Relaxed structures: I4/mmm Ba2PbO4(110) on P42/mnm SnO2(101)

2 cells of Ba2PbO4(110) on 3 of SnO2(101), with [1-1-1] along [1-1-1]; the film is strained by +3.7% and −2.4% in the plane and −0.4% along its normal. The learned potential PET-MAD placed the film on the substrate, for up to three pairs of terminations. DFT then relaxed up to 6 Å on each side of the interface, with the rest of the substrate held and the rest of the film rigid, and the same atoms of each slab alone.

The interface (24 Ba, 132 O, 12 Pb and 42 Sn atoms), relaxed in r2SCAN+rVV10:
210
Lattice="4.7519 5.7317 0 -9.5039 5.7317 0 0 0 50.4" pbc="T T F"
O -3.258 3.852 7.178
O 1.494 3.851 7.178
O -8.627 6.72 7.179
O -3.876 6.72 7.179
O 0.876 6.72 7.179
O -3.258 9.583 7.178
Sn -2.557 2.227 8.051
Sn -4.57 5.092 8.052
Sn 0.182 5.092 8.052
Sn -7.309 7.959 8.051
Sn -2.557 7.959 8.051
Sn -4.57 10.824 8.052
O -6.218 6.245 8.75
O -1.466 6.245 8.75
O 3.286 6.245 8.75
O -0.912 3.379 8.752
O -5.663 9.11 8.752
O -0.912 9.11 8.752
O -3.297 2.027 9.933
O 1.455 2.027 9.933
O -3.832 4.892 9.934
O 0.92 4.892 9.934
O -3.297 7.759 9.933
O -3.832 10.623 9.934
Sn -4.784 3.222 10.659
Sn -0.032 3.222 10.659
Sn -7.097 6.088 10.658
Sn -2.345 6.088 10.658
Sn 2.407 6.088 10.658
Sn -4.784 8.953 10.659
O -0.927 1.568 11.479
O -6.204 4.433 11.478
O -1.452 4.433 11.478
O 3.3 4.433 11.478
O -5.679 7.3 11.479
O -0.927 7.299 11.479
O -3.828 3.098 12.507
O 0.923 3.098 12.507
O -8.052 5.964 12.507
O -3.3 5.964 12.507
O 1.452 5.964 12.507
O -3.828 8.829 12.507
Sn 0 1.436 13.319
Sn -7.128 4.302 13.319
Sn -2.376 4.302 13.319
Sn 2.376 4.302 13.319
Sn -4.752 7.168 13.319
Sn 0 7.168 13.319
O -1.452 2.64 14.131
O -5.676 5.506 14.131
O -0.923 5.506 14.131
O 3.828 5.506 14.131
O -6.204 8.372 14.131
O -1.452 8.372 14.131
O 0.923 1.306 15.164
O -3.3 4.172 15.164
O 1.452 4.172 15.164
O -3.828 7.037 15.164
O 0.924 7.037 15.164
O -3.3 9.903 15.164
Sn -2.376 2.51 15.976
Sn -4.752 5.376 15.976
Sn 0 5.376 15.976
Sn -7.128 8.242 15.976
Sn -2.376 8.242 15.976
Sn -4.752 11.107 15.976
O -5.676 3.714 16.788
O -0.923 3.714 16.788
O -6.204 6.58 16.788
O -1.452 6.58 16.788
O 3.3 6.58 16.788
O -5.676 9.446 16.788
O -3.3 2.38 17.821
O 1.452 2.38 17.821
O -8.58 5.246 17.821
O -3.828 5.246 17.821
O 0.924 5.246 17.821
O -3.3 8.111 17.821
Sn -4.752 3.584 18.633
Sn 0 3.584 18.633
Sn -7.128 6.45 18.633
Sn -2.376 6.45 18.633
Sn 2.376 6.45 18.633
Sn -4.752 9.316 18.633
O -0.923 1.922 19.445
O -6.204 4.788 19.445
O -1.452 4.788 19.445
O 3.3 4.788 19.445
O -5.676 7.654 19.445
O -0.923 7.654 19.445
O -3.811 3.403 20.43
O 0.923 3.486 20.512
O -3.335 6.315 20.454
O 1.478 6.288 20.482
O -8.038 6.363 20.485
O -3.824 9.197 20.478
Sn 0.033 7.484 21.229
Sn 0.022 1.823 21.325
Sn -2.468 4.631 21.254
Sn -7.127 4.706 21.267
Sn 2.421 4.655 21.331
Sn -4.746 7.552 21.322
O -1.021 5.857 21.964
O -1.365 8.763 21.978
O -1.475 3.007 22.086
O -5.616 5.855 22.072
O 3.883 5.873 22.12
O -6.202 8.749 22.16
O -3.349 4.45 23.135
O 0.857 7.265 23.084
O -3.234 10.271 23.093
O 0.905 1.775 23.242
O -3.73 7.373 23.152
O 1.476 4.567 23.261
Sn -0.254 5.562 23.749
Sn -2.189 8.552 23.767
Sn -2.411 2.709 23.901
Sn -4.803 5.658 23.974
Sn -9.429 5.757 23.995
Sn -7.027 8.633 24.111
O -6.186 6.941 24.678
O -5.284 9.633 24.681
O -1.535 1.102 24.761
O -1.015 4.038 24.796
O -1.307 6.969 24.756
O -5.913 4.107 24.895
O -3.419 2.753 25.687
O -3.882 5.92 25.787
O -8.822 5.899 25.927
O 2.032 3.461 26.105
Ba -0.225 2.361 26.794
Ba 1.285 6.085 26.776
Pb -5.168 9.849 26.834
Pb -2.911 4.354 26.856
Ba -6.386 5.978 26.976
Ba -2.297 7.585 27.085
O -1.075 5.145 27.502
O -3.223 9.783 27.706
O 3.364 5.401 28.289
O -5.413 8.159 28.28
O -2.723 2.598 28.36
O -3.995 5.191 28.522
Pb -1.944 1.216 29.863
O 0.011 2.046 29.862
Pb -4.411 6.908 29.868
O -2.389 7.617 29.9
Ba 2.256 3.304 30.017
O 0.896 6.045 30.032
Ba -4.853 3.233 30.091
Ba -1.411 4.889 30.06
Ba -3.789 10.616 30.061
O -6.339 6.085 30.187
O -2.534 2.64 31.451
O -3.724 5.506 31.453
O 3.404 5.506 31.453
O -4.91 8.372 31.451
Ba -0.206 1.989 32.972
O -5.076 3.156 32.969
O 2.052 3.156 32.969
Pb -3.129 4.07 32.97
O -1.184 4.99 32.965
Ba -6.056 6.152 32.972
Ba 1.072 6.152 32.972
Ba -2.582 7.721 32.972
Pb -5.505 9.802 32.97
O -3.56 10.722 32.965
O -2.536 2.64 34.487
O -3.722 5.506 34.486
O 3.406 5.506 34.486
O -4.912 8.372 34.487
Pb -1.941 1.204 36.005
O 0.004 2.124 36
Ba -4.868 3.286 36.006
Ba 2.26 3.286 36.006
Ba -1.394 4.855 36.007
O -6.264 6.022 36.004
O 0.864 6.022 36.004
Pb -4.317 6.936 36.005
O -2.372 7.856 36
Ba -3.769 10.587 36.007
O -2.534 2.64 37.52
O -3.724 5.506 37.522
O 3.404 5.506 37.522
O -4.91 8.372 37.52
Ba -0.22 1.96 39.026
Ba -6.008 6.072 39.041
Ba 1.12 6.071 39.041
Ba -2.596 7.692 39.026
O -5.133 3.24 39.081
O 1.994 3.239 39.081
Pb -3.136 4.056 39.08
O -1.175 4.947 39.127
Pb -5.512 9.787 39.08
O -3.551 10.678 39.127
O -2.517 2.43 40.366
O -4.893 8.162 40.366
O -3.715 5.4 40.714
O 3.413 5.4 40.714
Ba -4.957 3.316 42.008
Ba 2.171 3.316 42.008
Ba -1.393 4.993 42.01
Ba -3.769 10.724 42.01
O 0.035 1.835 42.084
O -2.341 7.567 42.084
Pb -2.027 1.397 42.182
O -6.121 5.904 42.173
O 1.007 5.904 42.173
Pb -4.403 7.129 42.182
O -2.726 3.116 43.181
O -5.102 8.848 43.181

The strained slab of I4/mmm Ba2PbO4(110) alone (24 Ba, 48 O and 12 Pb atoms), relaxed in r2SCAN+rVV10:
84
Lattice="4.7519 5.7317 0 -9.5039 5.7317 0 0 0 30.72" pbc="T T F"
O -3.846 5.975 6.679
O 3.283 5.974 6.678
O -4.873 3.04 7.71
O 2.254 3.043 7.715
Pb -3.165 4.279 7.704
Pb -5.539 10.011 7.705
Ba -0.152 2.14 7.847
O -1.104 4.728 7.832
Ba -2.527 7.871 7.846
O -3.478 10.459 7.832
Ba -6.086 6.206 7.858
Ba 1.042 6.205 7.857
O -2.471 2.552 9.16
O -4.846 8.284 9.16
O -3.687 5.308 9.496
O 3.445 5.311 9.496
O 0.069 2.08 10.736
O -2.307 7.81 10.735
Pb -1.896 1.204 10.783
Ba -4.76 3.212 10.831
Ba 2.368 3.212 10.829
Ba -1.36 4.832 10.824
O -6.277 6.147 10.81
O 0.851 6.145 10.809
Pb -4.272 6.935 10.783
Ba -3.735 10.565 10.825
O -2.473 2.655 12.327
O -3.663 5.521 12.329
O 3.465 5.521 12.329
O -4.849 8.387 12.327
Ba -0.144 2.004 13.848
O -5.015 3.171 13.846
O 2.113 3.171 13.846
Pb -3.068 4.085 13.846
O -8.251 5.005 13.841
O -1.123 5.005 13.841
Ba -5.995 6.167 13.848
Ba 1.133 6.167 13.848
Ba -2.52 7.736 13.848
Pb -5.444 9.817 13.846
O -2.475 2.655 15.363
O -3.661 5.521 15.362
O 3.467 5.521 15.362
O -4.851 8.387 15.363
Pb -1.88 1.219 16.881
O 0.065 2.139 16.876
Ba -4.807 3.301 16.882
Ba 2.321 3.301 16.882
Ba -1.332 4.87 16.883
O -6.203 6.037 16.88
O 0.925 6.037 16.88
Pb -4.256 6.951 16.881
O -2.311 7.871 16.876
Ba -3.708 10.602 16.883
O -2.473 2.655 18.396
O -3.663 5.521 18.398
O 3.465 5.521 18.398
O -4.849 8.387 18.396
Ba -0.159 1.975 19.902
Ba -5.947 6.086 19.917
Ba 1.181 6.086 19.917
Ba -2.535 7.707 19.902
O -5.072 3.254 19.958
O 2.056 3.254 19.958
Pb -3.075 4.071 19.956
O -1.114 4.962 20.003
Pb -5.451 9.802 19.956
O -3.489 10.693 20.003
O -2.456 2.445 21.242
O -4.832 8.177 21.242
O -3.654 5.414 21.59
O 3.474 5.414 21.59
Ba -4.896 3.331 22.884
Ba 2.232 3.331 22.884
Ba -1.332 5.007 22.886
Ba -3.708 10.739 22.886
O 0.096 1.85 22.96
O -6.06 5.919 23.049
O 1.068 5.919 23.049
O -2.28 7.582 22.96
Pb -1.966 1.412 23.058
Pb -4.342 7.144 23.058
O -2.665 3.131 24.057
O -5.041 8.863 24.057
